Relaxed structures: P4/mbm Hf3Ge2(110) on Cm ScAl3N4(010) [wurtzite (11-20)]

3 cells of Hf3Ge2(110) on 2 of ScAl3N4(010), with [1-10] along [101]; the film is strained by +1.2% and +0.9% in the plane and −0.6% along its normal. The learned potential PET-MAD placed the film on the substrate, for up to three pairs of terminations. DFT then relaxed up to 6 Å on each side of the interface, with the rest of the substrate held and the rest of the film rigid, and the same atoms of each slab alone.

The interface (72 Al, 36 Ge, 54 Hf, 96 N and 24 Sc atoms), relaxed in r2SCAN+rVV10:
282
Lattice="0.0003 10.1111 0 -11.1839 0 0 0 0 48" pbc="T T F"
Sc -8.468 4.989 6.855
Sc -2.876 4.989 6.855
N -6.631 9.406 6.936
N -1.039 9.406 6.936
N -6.542 4.471 7.139
N -0.95 4.471 7.139
N -8.326 1.934 7.221
N -2.735 1.934 7.221
N -8.405 6.927 7.216
N -2.813 6.927 7.216
Al -8.17 0.13 7.305
Al -2.578 0.13 7.305
Al -6.777 7.66 7.34
Al -1.185 7.66 7.34
Al -6.7 2.709 7.432
Al -1.108 2.709 7.432
N -9.457 4.414 8.55
N -3.865 4.414 8.55
Sc -11.158 10.06 8.531
Sc -5.566 10.06 8.531
Al -5.61 5.096 8.628
Al -0.018 5.096 8.628
N -11.178 2.033 8.727
N -5.586 2.033 8.727
Al -9.355 2.548 8.676
Al -3.763 2.548 8.676
N -11.182 7.06 8.683
N -5.59 7.06 8.683
Al -9.315 7.601 8.671
Al -3.723 7.601 8.671
N -9.179 9.515 8.669
N -3.587 9.515 8.669
Sc -8.412 5.04 10.207
Sc -2.819 5.04 10.207
N -6.603 9.48 10.208
N -1.011 9.48 10.208
Al -8.343 0.035 10.276
Al -2.751 0.035 10.276
N -8.364 2.008 10.28
N -2.772 2.008 10.28
Al -6.498 2.615 10.317
Al -0.906 2.615 10.317
N -6.408 4.523 10.273
N -0.816 4.523 10.273
N -8.4 7.117 10.295
N -2.808 7.117 10.295
Al -6.548 7.603 10.301
Al -0.956 7.603 10.301
N -11.182 2.079 11.861
N -5.59 2.079 11.861
Al -9.321 2.544 11.861
Al -3.729 2.544 11.861
N -9.426 4.414 11.861
N -3.834 4.414 11.861
Al -11.147 5.108 11.861
Al -5.555 5.108 11.861
N -11.145 7.068 11.861
N -5.553 7.068 11.861
Al -9.277 7.681 11.861
Al -3.685 7.681 11.861
N -9.186 9.583 11.861
N -3.594 9.583 11.861
Sc -11.182 10.11 11.861
Sc -5.59 10.11 11.861
Al -8.351 0.052 13.462
Al -2.759 0.052 13.462
N -8.349 2.012 13.462
N -2.757 2.012 13.462
Al -6.482 2.625 13.462
Al -0.89 2.625 13.462
N -6.39 4.527 13.462
N -0.798 4.527 13.462
Sc -8.386 5.054 13.462
Sc -2.795 5.054 13.462
N -8.385 7.134 13.462
N -2.793 7.134 13.462
Al -6.525 7.6 13.462
Al -0.933 7.6 13.462
N -6.63 9.47 13.462
N -1.038 9.47 13.462
N -11.182 2.079 15.063
N -5.59 2.079 15.063
Al -9.321 2.544 15.063
Al -3.729 2.544 15.063
N -9.426 4.414 15.063
N -3.834 4.414 15.063
Al -11.147 5.108 15.063
Al -5.555 5.108 15.063
N -11.145 7.068 15.063
N -5.553 7.068 15.063
Al -9.277 7.681 15.063
Al -3.685 7.681 15.063
N -9.186 9.583 15.063
N -3.594 9.583 15.063
Sc -11.182 10.11 15.063
Sc -5.59 10.11 15.063
Al -8.351 0.052 16.663
Al -2.759 0.052 16.663
N -8.349 2.012 16.663
N -2.757 2.012 16.663
Al -6.482 2.625 16.663
Al -0.89 2.625 16.663
N -6.39 4.527 16.663
N -0.798 4.527 16.663
Sc -8.386 5.054 16.664
Sc -2.795 5.054 16.664
N -8.385 7.134 16.663
N -2.793 7.134 16.663
Al -6.525 7.6 16.664
Al -0.933 7.6 16.664
N -6.63 9.47 16.664
N -1.038 9.47 16.664
N -11.182 2.079 18.264
N -5.59 2.079 18.264
Al -9.321 2.544 18.264
Al -3.729 2.544 18.264
N -9.426 4.414 18.264
N -3.834 4.414 18.264
Al -11.147 5.108 18.264
Al -5.555 5.108 18.264
N -11.145 7.068 18.264
N -5.553 7.068 18.264
Al -9.277 7.681 18.264
Al -3.685 7.681 18.264
N -9.186 9.583 18.264
N -3.594 9.583 18.264
Sc -11.182 10.11 18.264
Sc -5.59 10.11 18.264
Al -8.348 0.056 19.848
Al -2.757 0.067 19.842
N -6.4 4.493 19.848
N -8.383 7.078 19.837
N -2.776 7.093 19.824
Al -6.545 7.612 19.829
Al -0.938 7.616 19.84
N -8.376 2.03 19.879
N -2.776 2.039 19.858
Al -6.488 2.592 19.861
Al -0.902 2.617 19.863
N -0.804 4.518 19.857
Sc -8.4 5.001 19.922
Sc -2.806 5.02 19.911
N -6.613 9.498 19.911
N -1.018 9.503 19.909
Al -3.76 2.574 21.45
Al -5.596 5.1 21.437
N -11.165 7.073 21.418
N -5.577 7.056 21.368
Al -9.296 7.609 21.419
Al -3.695 7.631 21.385
N -9.21 9.5 21.372
N -3.614 9.526 21.364
N -5.604 2.016 21.466
N -0.04 2.078 21.474
Al -9.389 2.557 21.476
Al -0.009 5.108 21.463
Sc -11.178 0.007 21.557
N -9.447 4.438 21.596
N -3.845 4.461 21.583
Sc -5.589 10.031 21.598
Al -2.803 0.043 22.932
Al -8.356 10.011 22.922
N -8.435 1.864 22.978
N -2.791 1.929 22.96
Al -6.649 2.528 22.976
N -6.552 4.423 22.971
N -0.896 4.538 23.043
N -8.387 7.084 23.05
N -2.737 7.185 22.997
Al -6.517 7.509 23.006
Al -0.94 7.708 22.978
Al -0.936 2.583 23.104
N -6.671 9.368 23.238
N -1.092 9.555 23.188
Sc -8.521 4.994 23.323
Sc -2.87 5.064 23.303
N -5.286 6.823 24.217
Al -3.844 7.91 24.322
Al -4.068 1.961 24.382
Al -5.505 5.003 24.391
N -3.965 9.81 24.379
Al -0.141 5.505 24.492
N -11.064 7.323 24.456
Al -9.314 7.837 24.532
N -9.388 9.726 24.488
Al -9.356 1.515 24.597
N -5.999 1.92 24.63
N -0.008 1.895 24.647
N -3.967 3.855 24.647
N -9.827 4.486 24.937
Sc -0.27 9.822 25.025
Sc -5.893 9.99 25.057
Hf -6.815 3.07 26.328
Hf -10.937 3.225 26.264
Ge -8.811 5.37 26.346
Ge -1.572 5.581 26.484
Hf -3.458 3.793 26.575
Ge -5.541 5.549 26.752
Ge -8.953 1.734 27.416
Ge -1.795 1.682 27.521
Ge -5.019 1.643 27.639
Hf -10.841 6.818 27.928
Hf -3.435 6.731 28.107
Hf -7.285 6.928 28.081
Hf -9.162 9.321 28.719
Hf -1.495 9.302 28.712
Hf -8.959 4.243 28.808
Hf -5.26 9.28 28.761
Hf -1.465 4.211 28.893
Hf -5.37 4.162 28.976
Hf -10.88 1.75 29.512
Hf -7.138 1.711 29.555
Hf -3.393 1.727 29.745
Ge -9.079 6.781 30.008
Ge -5.337 6.764 30.006
Ge -1.508 6.784 29.983
Hf -3.408 8.495 31.25
Ge -9.024 0.396 31.265
Ge -5.303 0.355 31.29
Ge -1.535 0.377 31.287
Ge -9.011 3 31.294
Ge -1.53 3.023 31.336
Hf -10.864 5.031 31.313
Hf -7.178 5.039 31.332
Hf -3.415 5.035 31.306
Hf -10.877 8.501 31.299
Hf -7.18 8.492 31.276
Ge -5.298 2.997 31.373
Ge -9.013 6.758 32.611
Ge -5.285 6.758 32.611
Ge -1.557 6.758 32.611
Hf -10.877 1.703 33.01
Hf -7.149 1.703 33.01
Hf -3.421 1.703 33.01
Hf -9.013 4.231 33.804
Hf -5.285 4.231 33.804
Hf -1.557 4.231 33.804
Hf -9.013 9.286 33.804
Hf -5.285 9.286 33.804
Hf -1.557 9.286 33.804
Hf -10.877 6.758 34.597
Hf -7.149 6.758 34.597
Hf -3.421 6.758 34.597
Ge -9.013 1.703 34.997
Ge -5.285 1.703 34.997
Ge -1.557 1.703 34.997
Hf -10.877 3.403 36.254
Hf -7.149 3.403 36.254
Hf -3.421 3.403 36.254
Ge -9.012 5.454 36.262
Ge -5.284 5.454 36.262
Ge -1.556 5.454 36.262
Ge -9.014 8.094 36.31
Ge -5.286 8.094 36.31
Ge -1.558 8.094 36.31
Hf -10.878 10.078 36.318
Hf -7.15 10.078 36.318
Hf -3.422 10.078 36.318
Ge -9.016 1.673 37.604
Ge -5.288 1.673 37.604
Ge -1.56 1.673 37.604
Hf -10.879 6.767 37.989
Hf -7.151 6.767 37.989
Hf -3.423 6.767 37.989
Hf -9.017 4.234 38.672
Hf -5.289 4.234 38.672
Hf -1.561 4.234 38.672
Hf -9.016 9.27 38.879
Hf -5.288 9.27 38.879
Hf -1.56 9.27 38.879
Hf -10.881 1.815 39.569
Hf -7.153 1.815 39.569
Hf -3.425 1.815 39.569
Ge -9.017 6.732 40.024
Ge -5.289 6.732 40.024
Ge -1.561 6.732 40.024
Hf -10.883 4.969 40.979
Hf -7.155 4.969 40.979
Hf -3.427 4.969 40.979
Ge -9.017 3.03 41.154
Ge -5.289 3.03 41.154
Ge -1.561 3.03 41.154

The strained slab of P4/mbm Hf3Ge2(110) alone (36 Ge and 54 Hf atoms), relaxed in r2SCAN+rVV10:
90
Lattice="0.0003 10.1111 0 -11.1839 0 0 0 0 28" pbc="T T F"
Ge -8.987 5.321 6.572
Ge -5.259 5.321 6.572
Ge -1.531 5.321 6.572
Hf -10.851 3.383 6.793
Hf -7.123 3.383 6.793
Hf -3.395 3.383 6.793
Ge -8.987 1.621 7.762
Ge -5.259 1.621 7.763
Ge -1.531 1.621 7.763
Hf -10.851 6.542 8.18
Hf -7.123 6.542 8.18
Hf -3.395 6.542 8.18
Hf -8.986 9.195 8.931
Hf -5.262 9.195 8.931
Hf -1.528 9.195 8.931
Hf -8.987 4.136 9.102
Hf -5.258 4.136 9.102
Hf -1.531 4.136 9.102
Hf -10.851 1.607 9.796
Hf -7.123 1.607 9.796
Hf -3.395 1.606 9.796
Ge -8.987 6.69 10.184
Ge -5.259 6.69 10.184
Ge -1.531 6.69 10.184
Ge -8.987 0.277 11.485
Ge -5.259 0.277 11.485
Ge -1.531 0.277 11.485
Ge -8.987 2.918 11.535
Ge -5.258 2.918 11.535
Ge -1.531 2.918 11.535
Hf -10.851 4.946 11.531
Hf -7.123 4.946 11.531
Hf -3.395 4.946 11.531
Hf -10.85 8.396 11.472
Hf -7.122 8.396 11.472
Hf -3.394 8.396 11.471
Ge -8.986 6.669 12.807
Ge -5.258 6.669 12.807
Ge -1.53 6.669 12.807
Hf -10.85 1.614 13.207
Hf -7.122 1.614 13.207
Hf -3.394 1.614 13.207
Hf -8.986 4.141 14.001
Hf -5.258 4.141 14.001
Hf -1.53 4.141 14.001
Hf -8.986 9.197 14.001
Hf -5.258 9.197 14.001
Hf -1.53 9.197 14.001
Hf -10.85 6.669 14.794
Hf -7.122 6.669 14.794
Hf -3.394 6.669 14.794
Ge -8.986 1.613 15.194
Ge -5.258 1.613 15.194
Ge -1.53 1.613 15.194
Hf -10.85 3.313 16.45
Hf -7.122 3.313 16.45
Hf -3.394 3.313 16.45
Ge -8.985 5.364 16.458
Ge -5.257 5.364 16.458
Ge -1.529 5.364 16.458
Ge -8.987 8.004 16.507
Ge -5.259 8.004 16.507
Ge -1.531 8.004 16.507
Hf -10.851 9.989 16.514
Hf -7.123 9.989 16.514
Hf -3.395 9.989 16.514
Ge -8.989 1.583 17.801
Ge -5.261 1.583 17.801
Ge -1.533 1.583 17.801
Hf -10.852 6.678 18.186
Hf -7.124 6.678 18.186
Hf -3.396 6.678 18.186
Hf -8.99 4.145 18.869
Hf -5.262 4.145 18.869
Hf -1.534 4.145 18.869
Hf -8.989 9.181 19.075
Hf -5.261 9.181 19.075
Hf -1.533 9.181 19.075
Hf -10.854 1.726 19.765
Hf -7.126 1.726 19.765
Hf -3.398 1.726 19.765
Ge -8.99 6.642 20.22
Ge -5.262 6.642 20.22
Ge -1.534 6.642 20.22
Hf -10.856 4.88 21.175
Hf -7.128 4.88 21.175
Hf -3.4 4.88 21.175
Ge -8.99 2.941 21.35
Ge -5.262 2.941 21.35
Ge -1.534 2.941 21.35
